Relaxed structures from a DFT study of an N dangling bond (backed by two Si) near the interface of Si3N4 on the polar faces of GaN

They can include metastable forms and reference structures, such as a clean host or a free molecule. Learned potentials proposed many of the starting structures, and made any amorphous part.

A periodic cell (Ga150H41N292Si100, net moment 1 μB), relaxed in HSE06:
583
Lattice="11.0371 11.4701 0 -11.9201 11.4701 0 -0.2932 -0.2245 23.9293" pbc="T T T"
H -4.232 10.301 0.024
H 7.247 10.299 0.024
N -1.759 12.701 0.445
N 9.72 12.701 0.445
N 0.03 6.63 0.539
N -0.411 18.099 0.536
N -2.294 4.405 0.683
N -2.736 15.875 0.683
N 0.763 3.566 0.833
N 2.166 8.858 0.839
N -0.94 9.636 0.792
N -7.174 11.088 0.776
N 4.305 11.088 0.775
N -4.926 13.435 0.819
N 6.553 13.435 0.817
N -8.081 14.184 0.837
N 3.398 14.184 0.836
N 0.321 15.037 0.831
N -5.788 16.451 0.761
N 5.691 16.451 0.761
N 1.725 20.328 0.838
N -1.381 21.106 0.79
N 3.056 5.777 0.886
N -3.173 7.358 0.929
N -6.213 8.079 0.901
N 5.266 8.079 0.901
N -10.234 11.902 0.862
N 1.244 11.903 0.861
N 2.615 17.247 0.884
N -3.614 18.828 0.928
N -4.06 10.402 1.012
N 7.418 10.402 1.011
Ga -2.247 10.973 1.321
Ga 9.231 10.972 1.32
Ga -3.18 13.97 1.253
Ga 8.299 13.969 1.252
Ga 0.404 1.681 1.361
Ga -0.527 4.875 1.414
Ga 4.754 6.261 1.417
Ga 1.78 7.03 1.367
Ga -1.343 7.84 1.352
Ga 0.841 10.183 1.396
Ga 6.088 11.74 1.449
Ga -0.038 13.152 1.36
Ga -6.229 14.644 1.409
Ga 5.25 14.643 1.408
Ga -0.968 16.345 1.412
Ga 4.312 17.731 1.417
Ga 1.338 18.5 1.366
Ga -1.785 19.309 1.35
Ga 0.399 21.653 1.395
Ga 2.583 4.082 1.466
Ga -3.632 5.562 1.456
Ga -7.561 9.338 1.495
Ga 3.918 9.338 1.494
Ga -5.39 11.74 1.451
Ga -8.543 12.372 1.454
Ga 2.935 12.372 1.453
Ga 2.141 15.553 1.465
Ga -4.074 17.032 1.456
Ga -4.478 8.615 1.564
Ga 7.001 8.614 1.563
N 0.354 1.743 3.339
N -0.511 4.833 3.336
N -1.372 7.847 3.315
N -2.259 10.939 3.301
N 9.22 10.938 3.3
N -0.088 13.214 3.339
N -3.122 13.976 3.272
N 8.357 13.976 3.271
N -0.953 16.303 3.335
N -1.814 19.316 3.314
N 2.569 4 3.409
N -3.603 5.55 3.378
N 4.817 6.317 3.388
N 1.691 7.09 3.354
N -7.569 9.364 3.414
N 3.91 9.364 3.414
N 0.814 10.123 3.368
N -5.387 11.665 3.404
N 6.091 11.665 3.403
N -8.444 12.418 3.406
N 3.035 12.418 3.405
N -6.266 14.732 3.371
N 5.212 14.732 3.369
N 2.127 15.471 3.408
N -4.044 17.02 3.378
N 4.375 17.787 3.387
N 1.249 18.56 3.353
N 0.373 21.593 3.368
N -4.475 8.613 3.467
N 7.003 8.613 3.467
Ga 0.802 3.51 3.998
Ga -2.267 4.269 3.981
Ga 3.024 5.806 3.979
Ga -0.052 6.601 4.017
Ga -3.127 7.334 4.018
Ga 2.122 8.862 4.024
Ga -0.949 9.647 3.979
Ga -4.022 10.428 4.01
Ga 7.456 10.428 4.009
Ga -10.238 11.922 3.985
Ga 1.241 11.923 3.985
Ga -1.829 12.708 3.994
Ga 9.65 12.708 3.993
Ga -4.907 13.467 3.957
Ga 6.571 13.467 3.955
Ga -8.019 14.204 4.029
Ga 3.46 14.204 4.028
Ga 0.36 14.981 3.998
Ga -2.708 15.739 3.982
Ga -5.817 16.5 4.021
Ga 5.662 16.5 4.021
Ga 2.582 17.276 3.979
Ga -0.494 18.071 4.017
Ga -3.568 18.804 4.018
Ga 1.68 20.331 4.023
Ga -1.39 21.117 3.978
Ga -6.249 8.084 4.059
Ga 5.229 8.083 4.059
Ga -7.134 11.157 4.058
Ga 4.344 11.158 4.057
N -2.263 4.275 5.933
N 3.022 5.805 5.947
N -0.951 9.647 5.939
N -4.912 13.457 5.931
N 6.566 13.457 5.929
N -2.704 15.745 5.934
N 2.581 17.275 5.946
N -1.392 21.117 5.938
N -1.386 1.223 5.957
N 0.809 3.511 5.954
N -5.363 5.032 5.962
N -0.066 6.582 5.964
N -3.135 7.343 5.959
N -6.251 8.095 5.993
N 5.227 8.095 5.993
N -9.348 8.874 5.971
N 2.131 8.874 5.972
N -4.024 10.414 5.963
N 7.455 10.414 5.96
N -7.135 11.159 6.001
N 4.343 11.159 6
N -10.232 11.928 5.96
N 1.246 11.928 5.961
N -1.828 12.694 5.959
N -8.017 14.213 5.979
N 3.461 14.212 5.979
N 0.367 14.981 5.955
N -5.804 16.503 5.964
N -0.508 18.052 5.964
N -3.576 18.813 5.96
Ga 0.38 1.732 6.622
Ga -2.716 2.493 6.584
Ga 2.577 4.024 6.598
Ga -0.499 4.788 6.591
Ga -3.594 5.552 6.565
Ga 4.784 6.299 6.6
Ga 1.713 7.084 6.594
Ga -1.375 7.877 6.602
Ga -4.474 8.624 6.578
Ga 7.004 8.624 6.577
Ga -7.584 9.37 6.613
Ga 3.895 9.37 6.613
Ga -10.67 10.151 6.618
Ga 0.809 10.151 6.619
Ga -2.263 10.912 6.613
Ga 9.216 10.911 6.611
Ga -5.36 11.679 6.6
Ga 6.119 11.679 6.598
Ga -8.474 12.435 6.621
Ga 3.005 12.435 6.621
Ga -0.062 13.202 6.624
Ga -3.157 13.963 6.587
Ga -6.246 14.713 6.592
Ga 5.233 14.713 6.591
Ga 2.136 15.494 6.598
Ga -0.941 16.259 6.593
Ga -4.035 17.022 6.566
Ga 4.342 17.769 6.599
Ga 1.271 18.554 6.593
Ga -1.817 19.347 6.602
N -2.72 2.497 8.537
N -0.487 4.791 8.543
N -3.598 5.565 8.502
N -6.69 6.288 8.546
N 4.789 6.288 8.547
N 1.717 7.087 8.536
N -4.481 8.627 8.523
N 6.997 8.627 8.522
N -3.162 13.969 8.541
N -6.252 14.707 8.545
N 5.226 14.707 8.542
N -0.929 16.261 8.546
N -4.039 17.035 8.505
N 1.276 18.558 8.536
N 0.389 1.728 8.595
N 2.578 4.019 8.557
N -1.37 7.904 8.552
N -7.586 9.356 8.553
N 3.893 9.356 8.553
N -10.662 10.148 8.59
N 0.816 10.147 8.591
N -2.264 10.911 8.576
N 9.214 10.909 8.572
N -5.371 11.666 8.563
N 6.107 11.665 8.561
N -8.473 12.436 8.577
N 3.005 12.436 8.576
N -0.054 13.198 8.598
N 2.136 15.489 8.557
N -1.811 19.374 8.552
Ga -2.273 4.3 9.129
Ga -0.054 6.6 9.139
Ga -3.144 7.354 9.122
Ga -6.244 8.081 9.141
Ga 5.235 8.081 9.141
Ga -2.714 15.77 9.133
Ga -0.495 18.071 9.14
Ga -3.585 18.825 9.121
Ga -1.392 1.228 9.193
Ga 0.834 3.515 9.239
Ga -5.35 5.016 9.157
Ga 3.014 5.8 9.2
Ga -9.345 8.859 9.22
Ga 2.134 8.858 9.221
Ga -4.036 10.397 9.19
Ga 7.443 10.397 9.189
Ga -7.159 11.141 9.177
Ga 4.32 11.14 9.177
Ga -1.836 12.701 9.199
Ga -4.927 13.45 9.19
Ga 6.552 13.449 9.187
Ga -8.023 14.221 9.215
Ga 3.457 14.22 9.214
Ga 0.394 14.985 9.24
Ga -5.791 16.487 9.159
Ga 2.573 17.27 9.199
Ga -0.932 9.679 9.284
Ga -10.213 11.912 9.279
Ga 1.265 11.911 9.28
Ga -1.374 21.15 9.283
N -3.134 7.375 11.037
N -3.574 18.847 11.036
N -1.414 1.242 11.133
N -2.278 4.338 11.053
N -5.335 4.981 11.108
N 3.007 5.802 11.146
N -0.059 6.633 11.059
N -6.231 8.044 11.078
N 5.247 8.043 11.078
N -7.197 11.09 11.113
N 4.281 11.089 11.113
N -1.861 12.718 11.144
N -2.718 15.808 11.061
N -5.775 16.452 11.111
N 2.566 17.273 11.145
N -0.5 18.104 11.061
N 0.83 3.528 11.236
N -9.332 8.832 11.178
N 2.146 8.831 11.179
N -4.049 10.393 11.161
N 7.43 10.393 11.159
N -4.927 13.432 11.161
N 6.553 13.43 11.155
N -8.023 14.226 11.171
N 3.457 14.225 11.169
N 0.391 14.998 11.238
N -0.925 9.741 11.318
N -10.202 11.896 11.259
N 1.275 11.895 11.259
N -1.366 21.212 11.316
Ga -2.704 2.563 11.698
Ga -0.517 4.866 11.653
Ga -3.605 5.62 11.716
Ga -6.678 6.248 11.707
Ga 4.8 6.248 11.708
Ga -1.387 7.894 11.734
Ga -4.479 8.583 11.706
Ga 6.999 8.585 11.706
Ga -7.546 9.278 11.746
Ga 3.932 9.277 11.748
Ga -5.444 11.626 11.719
Ga 6.036 11.627 11.718
Ga -3.153 14.039 11.707
Ga -0.954 16.336 11.651
Ga -4.046 17.095 11.717
Ga -1.829 19.367 11.733
Ga 0.355 1.712 11.844
Ga 1.675 7.051 11.817
Ga -0.086 13.181 11.845
Ga -6.255 14.687 11.778
Ga 5.227 14.685 11.774
Ga 1.235 18.522 11.816
Ga 2.606 4.052 11.923
Ga -2.35 10.999 11.862
Ga 9.128 11.001 11.863
Ga -8.43 12.431 11.86
Ga 3.049 12.43 11.858
Ga 2.169 15.522 11.922
Ga -10.549 10.105 12.005
Ga 0.93 10.103 12.006
H 0.214 1.518 13.387
H -8.179 12.58 13.443
H 3.296 12.58 13.443
H -0.229 12.984 13.388
N -2.531 2.947 13.55
N -0.681 5.194 13.587
N -3.392 5.768 13.632
N -6.458 6.091 13.603
N 5.021 6.088 13.604
N -1.485 7.81 13.631
N -4.495 8.272 13.596
N 6.982 8.272 13.594
N -5.812 11.479 13.554
N 5.668 11.481 13.552
N -2.989 14.432 13.578
N -1.107 16.67 13.592
N -3.821 17.247 13.628
N -1.923 19.286 13.63
N 1.397 7.127 13.74
N -7.419 8.673 13.741
N 4.057 8.668 13.741
N 0.96 18.602 13.74
N 2.951 4.274 13.801
N 2.515 15.744 13.799
N -2.894 11.464 13.941
N 8.585 11.467 13.938
N -6.342 14.593 13.876
N 5.139 14.595 13.872
H -0.015 4.531 14.009
N -9.91 9.813 13.958
N 1.566 9.809 13.96
H -0.44 16.006 14.014
Si -2.321 4.568 14.078
H -7.21 9.606 14.124
H 4.264 9.601 14.127
H -5.372 14.847 14.092
H 6.11 14.847 14.088
Si -2.739 16.064 14.082
Si -3.079 7.408 14.151
Si -5.983 7.6 14.194
Si 5.495 7.598 14.195
Si -3.519 18.886 14.154
Si -0.221 6.83 14.265
Si -0.658 18.31 14.263
Si -7.367 16.109 14.363
Si 4.117 16.11 14.36
H 0.458 2.651 14.464
Si 2.382 8.332 14.482
H -2.154 10.969 14.488
H 9.324 10.972 14.486
H 0.033 14.112 14.455
Si 1.944 19.808 14.481
Si -4.519 11.173 14.624
Si 6.962 11.178 14.623
Si -6.31 12.803 14.589
Si 5.17 12.805 14.588
Si -3.076 13.172 14.718
Si 8.402 13.183 14.714
N 0.133 14.854 15.15
N 0.558 3.395 15.156
Si 2.179 3.907 15.273
Si -10.58 10.593 15.254
Si 0.9 10.59 15.256
N -4.655 12.837 15.291
N 6.823 12.842 15.289
Si 1.748 15.376 15.271
N -10.394 12.269 15.512
N 1.087 12.266 15.513
N -2.268 4.319 15.744
N -0.802 10.642 15.679
N -1.245 22.113 15.673
N -8.551 14.208 15.848
N 2.935 14.205 15.846
N -2.724 15.742 15.752
N -1.37 1.833 15.907
N -5.786 7.642 15.905
N 5.692 7.644 15.904
N -3.012 7.849 15.858
N -4.89 10.168 15.928
N 6.588 10.171 15.926
N -7.259 11.933 15.905
N 4.222 11.932 15.904
N -1.815 13.296 15.914
N -3.455 19.328 15.855
N -0.393 6.779 16.014
N -0.848 18.231 16.006
N -7.222 16.297 16.093
N 4.261 16.297 16.09
Si -0.859 3.455 16.171
N -8.673 8.037 16.169
N 2.806 8.035 16.17
Si -1.283 14.916 16.159
Si -0.095 0.797 16.283
Si -0.532 12.266 16.288
Si -8.896 12.646 16.281
Si 2.588 12.644 16.28
H -2.43 5.104 16.358
N 1.947 5.25 16.404
Si -4.443 8.581 16.439
Si 7.036 8.584 16.437
N 1.508 16.719 16.402
Si -1.675 7.575 16.898
Si -7.102 7.924 16.9
Si 4.377 7.923 16.9
N -10.194 10.016 16.891
N 1.289 10.017 16.894
Si -6.206 10.862 16.92
Si 5.274 10.861 16.919
Si -2.13 19.022 16.897
Si -7.389 14.807 16.986
Si 4.095 14.806 16.985
H -5.508 13.518 17.07
H 5.974 13.514 17.068
Si 3.441 5.39 17.206
Si 0.491 5.745 17.155
Si 3.002 16.859 17.204
Si 0.048 17.216 17.15
Si -0.361 10.189 17.299
Si -0.811 21.655 17.292
N -7.234 9.574 17.521
N 4.245 9.573 17.521
N -0.41 4.208 17.613
Si -8.968 9.159 17.596
Si 2.513 9.156 17.598
N -0.854 15.689 17.594
N -6.237 13.818 17.721
N 5.248 13.818 17.72
H -4.667 6.045 17.845
H -5.113 17.518 17.832
N -1.178 8.907 17.937
N -9.331 12.822 17.926
N 2.153 12.822 17.925
N -1.623 20.369 17.929
N -0.144 0.303 18.001
N -0.579 11.776 18.006
N -2.078 6.425 18.091
N 4.06 6.695 18.102
N -2.513 17.896 18.105
N 3.622 18.164 18.1
N 3.496 3.999 18.205
N -4.396 8.764 18.152
N 7.08 8.764 18.15
N -5.077 11.586 18.175
N 6.403 11.584 18.175
N 3.059 15.468 18.203
H -9.88 12.082 18.335
H 1.605 12.082 18.336
N 0.603 6.743 18.586
N 0.163 18.213 18.583
H -3.175 13.606 18.664
H 8.302 13.607 18.679
Si -3.548 5.986 18.8
Si -3.989 17.447 18.777
Si -4.111 10.357 18.877
Si 7.367 10.354 18.877
Si -9.244 14.193 18.941
Si 2.239 14.193 18.939
Si -1.871 15.365 19.032
N -1.823 2.203 19.119
Si -1.413 3.885 19.051
N -2.263 13.677 19.104
Si -6.02 12.744 19.154
Si 5.461 12.742 19.153
N -3.12 4.421 19.341
N -9.365 8.841 19.33
N 2.111 8.841 19.332
N -3.57 15.886 19.334
Si -1.111 0.676 19.418
Si -0.91 6.509 19.376
Si -1.553 12.154 19.417
Si -1.351 17.983 19.378
N -2.5 10.671 19.494
N 8.978 10.666 19.494
Si -1.371 9.294 19.637
Si -1.812 20.759 19.629
Si -4.975 8.12 19.717
Si 6.506 8.115 19.714
Si 4.277 6.272 19.823
Si 3.836 17.741 19.821
Si 1.603 7.26 19.935
Si 1.164 18.729 19.93
N 1.305 3.026 19.969
N -6.94 11.396 19.954
N 4.54 11.395 19.953
N 0.866 14.495 19.964
N -0.545 4.973 20.076
N -8.099 13.754 20.119
N 3.383 13.753 20.117
N -0.988 16.439 20.064
N -3.979 6.854 20.248
N -6.495 16.367 20.178
N 4.987 16.367 20.177
N -4.419 18.318 20.237
N 2.564 5.856 20.27
N -1.583 7.77 20.317
N -6.582 7.92 20.268
N 4.898 7.919 20.268
N -4.837 9.748 20.316
N 6.642 9.745 20.315
N 2.124 17.325 20.266
N -2.02 19.243 20.325
Si -4.366 4.04 20.438
N -5.521 13.945 20.366
N 5.96 13.944 20.364
Si -4.811 15.514 20.436
N -9.778 11.785 20.504
N 1.7 11.785 20.502
Si 1.128 4.654 20.612
N -0.025 9.886 20.584
Si -9.758 10.058 20.57
Si 1.72 10.058 20.573
Si 0.682 16.122 20.606
N -0.464 21.356 20.574
Si -6.694 9.735 20.799
Si 4.786 9.732 20.799
Si -8.145 12.194 20.801
Si 3.334 12.193 20.8
Si -7.023 14.827 20.759
Si 4.459 14.827 20.757
Si 0.692 13.067 21.05
N -0.486 0.929 21.137
Si 1.133 1.596 21.053
H -0.382 10.7 21.098
N -0.928 12.404 21.134
H -0.824 22.165 21.093
Si -2.786 7.367 21.468
N 0.695 7.357 21.547
H 0.15 8.216 21.497
Si -3.232 18.833 21.463
N 0.256 18.826 21.543
H -0.292 19.683 21.491
N -8.336 9.883 21.665
N 3.142 9.883 21.665
Si -4.215 10.086 21.914
Si 7.263 10.081 21.913
N -4.114 4.297 22.175
N -3.547 11.742 22.152
N 7.933 11.738 22.154
N -4.557 15.768 22.174
N 0.774 4.825 22.321
N -3.279 8.736 22.322
N 8.192 8.727 22.322
N 0.33 16.294 22.315
N -1.933 6.021 22.36
N -5.946 10.142 22.399
N 5.532 10.142 22.398
N -7.402 15.096 22.415
N 4.078 15.096 22.414
N -2.375 17.488 22.356
Si -1.669 1.25 22.504
N 1.676 2.297 22.538
N -1.356 3.026 22.525
H -4.35 12.285 22.485
H 7.13 12.28 22.488
N -7.846 12.402 22.476
N 3.633 12.402 22.475
Si -2.111 12.723 22.504
N 1.235 13.768 22.535
N -1.799 14.496 22.525
H -5.989 6.112 22.562
H 5.487 6.112 22.563
Si -0.168 6.23 22.642
Si -0.61 17.699 22.638
Si -2.508 4.39 22.837
Si -2.951 15.861 22.836
Si -6.134 16.186 22.939
Si 5.346 16.185 22.939
Si 0.38 3.347 23.041
Si -7.424 10.823 22.954
Si 4.055 10.822 22.954
Si -8.493 13.87 23.046
Si 2.986 13.87 23.044
Si -0.062 14.818 23.039
H 1.928 8.636 23.748
H -1.302 9.396 23.703
H 1.487 20.106 23.748
H -1.743 20.865 23.701
H -3.516 7.293 23.85
H -6.465 7.908 23.813
H 5.014 7.908 23.813
H -3.958 18.765 23.849
